Relaxed point defects in CN2Se2S2O3F3 (P21/c)

Each is one defect in a periodic cell, named by the atoms that it adds and removes. Nearby atoms may have rearranged, and its site needn't be the most stable one. Unless it was free, the lattice is the bulk crystal's, which may come from another functional.

One F vacancy (C8F23N16O24S16Se16, charge +1), loosely relaxed in r2SCAN+rVV10:
103
Lattice="-8.3585 0 8.7041 8.6059 0 8.7833 -8.4822 10.6211 -0.0396" pbc="T T T"
O -2.391 3.498 0.955
F -4.832 5.319 1.203
N -5.306 8.543 1.795
C -3.728 5.515 1.944
S -2.875 3.907 2.255
C -0.57 0.198 2.676
O -3.906 3.073 2.827
F -1.31 1.182 2.989
Se -7.492 6.267 2.956
F 0.636 0.305 3.06
F -4.107 6.074 3.118
S -4.709 9.235 3.058
O -1.806 4.265 3.185
O -10.034 8.901 3.402
Se -6.886 4.179 3.941
Se -1.473 6.42 4.769
O 1.849 1.753 5.305
O -6.56 6.31 5.54
F -9.028 10.605 5.501
S -3.644 1.395 5.629
F -4.235 4.552 5.586
F -7.134 9.516 5.622
N -3.724 10.426 5.719
N -12.181 10.461 5.714
Se -0.822 4.362 5.801
O -4.471 7.54 5.86
N -9.549 7.311 6.239
N -1.044 7.369 6.219
C -7.928 10.388 6.273
S -5.489 6.704 6.453
S -7.08 1.366 6.637
S 1.408 1.37 6.627
C -4.614 5.109 6.76
N -3.023 2.082 6.883
O 0.38 2.191 7.215
Se -3.287 9.641 7.248
Se -11.683 9.664 7.229
O -8.106 2.176 7.253
N -8.818 5.075 7.33
N -0.353 5.121 7.34
F -5.408 4.228 7.399
F 3.044 4.223 7.408
F -8.333 9.818 7.422
O -5.992 0.997 7.538
O 2.49 0.998 7.531
F -3.508 5.316 7.498
S -8.931 6.622 7.493
S -0.442 6.669 7.476
O -5.954 7.106 7.76
Se -2.559 1.107 8.303
Se 5.854 1.093 8.311
Se -14.074 9.515 9.057
Se -5.697 9.524 9.118
O -2.262 3.529 9.715
O -10.705 9.602 9.844
S -7.768 3.984 9.944
F 0.073 0.781 9.969
S 0.7 3.957 10.017
F -4.679 5.359 9.96
F -11.277 6.385 10.016
O -2.251 9.564 9.985
Se -4.967 0.964 10.137
N -7.852 5.527 10.108
F -2.758 6.407 10.098
Se 3.444 0.979 10.167
N 0.627 5.505 10.198
O -8.6 8.413 10.208
O -0.034 8.56 10.198
N -5.274 8.573 10.569
C -3.583 5.531 10.717
S -9.644 9.231 10.778
S -1.132 9.222 10.806
S -2.741 3.916 11.02
C -0.318 0.219 11.139
N -7.199 3.263 11.207
N 1.295 3.241 11.268
O -3.788 3.095 11.58
N -4.517 0.167 11.669
N 3.909 0.203 11.702
Se -7.401 6.276 11.658
F -1.13 1.09 11.767
S -4.692 9.276 11.833
F 0.782 0.028 11.893
F -3.968 6.093 11.886
O -1.679 4.274 11.958
O -10.126 8.828 12.079
Se -6.764 4.213 12.665
Se -1.357 6.329 13.591
O 1.964 1.774 14.109
S -3.494 1.352 14.311
F -4.126 4.533 14.309
O -6.425 6.331 14.254
F -8.914 10.573 14.337
F -7.016 9.493 14.477
Se -0.668 4.276 14.59
O -4.325 7.532 14.598
C -7.816 10.383 15.088
S -5.355 6.703 15.177
C -4.504 5.094 15.481
N -2.889 2.051 15.568
F -3.398 5.28 16.226
F -8.211 9.847 16.273
O -5.826 7.101 16.484

One F vacancy (C8F23N16O24S16Se16, charge -1), loosely relaxed in r2SCAN+rVV10:
103
Lattice="-8.3585 0 8.7041 8.6059 0 8.7833 -8.4822 10.6211 -0.0396" pbc="T T T"
O -2.453 3.562 0.964
F -4.862 5.361 1.243
N -5.442 8.625 1.941
C -0.517 0.224 2.033
C -3.753 5.556 1.984
S -2.894 3.949 2.281
F -1.374 1.105 2.696
F 0.614 0.176 2.845
Se -7.583 6.318 2.84
O -3.915 3.132 2.886
O -1.807 4.327 3.183
F -4.132 6.119 3.155
S -4.81 9.326 3.182
O -10.168 8.838 3.448
Se -6.926 4.251 3.905
Se -1.461 6.394 4.785
O -6.537 1.805 5.338
O 2.009 1.81 5.335
F -0.479 0.06 5.523
O -6.552 6.348 5.5
S -3.578 1.289 5.598
F -4.261 4.523 5.558
F -7.087 9.555 5.605
N -12.202 10.372 5.749
Se -0.825 4.317 5.793
O -4.44 7.52 5.866
N -3.486 10.441 5.889
N -9.533 7.453 6.107
N -1.03 7.348 6.23
C -7.876 10.448 6.238
S -5.483 6.701 6.431
S -7.024 1.408 6.637
S 1.505 1.401 6.624
C -4.64 5.086 6.728
N -2.988 2.004 6.851
O -8.066 2.224 7.2
O 0.473 2.237 7.195
N -8.901 5.19 7.241
N -0.367 5.093 7.33
Se -11.784 9.617 7.309
F -5.45 4.215 7.361
S -8.961 6.742 7.371
Se -3.114 9.616 7.431
F -8.288 9.884 7.401
F 3.048 4.187 7.467
F -3.532 5.269 7.474
S -0.446 6.641 7.49
O -5.965 1.036 7.575
O 2.541 0.998 7.566
O -5.954 7.08 7.741
Se -2.611 1.069 8.329
Se 6.087 0.987 8.589
Se -5.637 9.515 9.173
Se -14.246 9.59 9.208
O -2.33 3.532 9.664
F 0.048 0.753 9.948
S -7.837 3.946 9.925
F -4.761 5.313 9.946
O -10.781 9.604 9.928
S 0.697 3.943 9.982
F -11.313 6.434 10.049
F -2.867 6.409 10.048
O -2.358 9.38 9.993
N -7.916 5.495 10.09
N 0.6 5.494 10.102
Se -5.024 1.021 10.218
O -8.677 8.397 10.205
Se 3.525 0.948 10.256
O -0.187 8.29 10.285
N -5.272 8.544 10.634
C -3.652 5.521 10.682
S -9.685 9.228 10.817
S -1.172 9.201 10.859
S -2.77 3.931 10.979
C -0.329 0.21 11.13
N -7.219 3.236 11.165
N 1.276 3.26 11.257
O -3.778 3.102 11.594
Se -7.434 6.258 11.625
N -4.551 0.246 11.749
N 3.933 0.149 11.797
F -1.122 1.101 11.759
F 0.779 0.021 11.869
O -1.685 4.324 11.872
F -4.034 6.065 11.862
S -4.663 9.225 11.894
O -10.111 8.84 12.14
Se -6.784 4.175 12.619
Se -1.359 6.518 13.433
O -6.432 6.266 14.258
F -8.836 10.597 14.307
F -4.129 4.466 14.359
F -6.912 9.556 14.411
S -3.202 1.366 14.54
Se -0.764 4.418 14.488
O -4.33 7.462 14.599
C -7.731 10.412 15.055
S -5.369 6.651 15.184
C -4.512 5.052 15.518
N -2.645 2.004 15.849
F -8.11 9.826 16.213
F -3.408 5.269 16.257
O -5.844 7.068 16.48

One F vacancy (C8F23N16O24S16Se16, atomic moments summing to 0.7 μB), loosely relaxed in r2SCAN+rVV10:
103
Lattice="-8.3585 0 8.7041 8.6059 0 8.7833 -8.4822 10.6211 -0.0396" pbc="T T T"
O -2.406 3.546 0.934
F -0.091 0.951 1.239
F -4.84 5.344 1.193
C -3.736 5.542 1.938
C -8.184 10.472 1.87
S -2.879 3.936 2.242
N -5.817 8.725 2.25
O -3.909 3.103 2.814
Se -7.486 6.152 2.89
F -4.119 6.107 3.106
F 0.671 0.209 3.15
O -1.812 4.305 3.168
O -9.872 9.03 3.308
S -4.885 9.373 3.34
Se -6.905 4.116 3.982
Se -1.481 6.402 4.798
O 1.916 1.774 5.338
O -6.537 1.769 5.425
S -3.615 1.291 5.519
O -6.532 6.306 5.516
F -4.227 4.517 5.571
F -9.024 10.619 5.557
F -7.13 9.522 5.658
N -12.309 10.384 5.686
Se -0.809 4.313 5.762
N -3.644 10.47 5.787
O -4.441 7.516 5.886
N -9.492 7.416 6.13
N -1.046 7.33 6.259
C -7.923 10.408 6.297
S -5.472 6.678 6.449
S 1.437 1.38 6.642
S -7.134 1.405 6.689
N -2.936 1.99 6.737
C -4.61 5.073 6.745
O -8.237 2.23 7.124
O 0.413 2.215 7.221
Se -11.827 9.602 7.218
N -0.334 5.062 7.305
N -8.901 5.165 7.279
Se -3.169 9.682 7.305
F -5.412 4.192 7.375
F 3.03 4.254 7.421
S -8.941 6.716 7.41
F -3.505 5.265 7.49
S -0.424 6.605 7.491
F -8.304 9.849 7.469
O 2.5 0.996 7.57
O -6.176 1.076 7.735
O -5.951 7.058 7.758
Se -2.519 1.039 8.189
Se 5.912 1.136 8.383
Se -5.61 9.49 9.092
Se -14.8 9.744 9.613
O -2.283 3.501 9.692
O -1.964 9.657 9.842
S -7.791 4.044 9.934
O -10.77 9.601 9.865
F 0.045 0.743 9.96
S 0.738 3.786 10.048
F -4.712 5.305 9.957
F -11.29 6.414 10.008
N -7.888 5.59 10.101
F -2.808 6.387 10.06
O -0.182 8.028 10.141
Se 3.49 0.937 10.168
N 0.675 5.335 10.153
O -8.673 8.396 10.204
Se -5.033 1.077 10.358
N -5.106 8.519 10.504
C -3.605 5.506 10.695
S -0.9 9.154 10.702
S -9.707 9.221 10.787
S -2.736 3.908 10.996
C -0.344 0.191 11.136
N -7.193 3.33 11.181
N 1.294 3.114 11.343
O -3.761 3.083 11.599
Se -7.437 6.355 11.644
N 4.03 0.146 11.67
N -4.443 0.231 11.809
F -1.128 1.083 11.771
S -4.486 9.213 11.754
F -7.719 10.603 11.835
O -1.668 4.291 11.914
F -3.984 6.064 11.87
O -10.171 8.821 12.095
Se -6.769 4.274 12.634
Se -1.307 6.456 13.468
F -4.142 4.544 14.317
O -6.453 6.344 14.27
F -8.891 10.567 14.296
S -3.464 1.401 14.387
Se -0.754 4.384 14.529
O -4.321 7.504 14.513
F -6.966 9.545 14.479
C -7.809 10.4 15.078
S -5.357 6.731 15.159
C -4.52 5.121 15.484
N -2.899 2.1 15.66
F -3.412 5.312 16.225
F -8.23 9.826 16.239
O -5.78 7.189 16.456
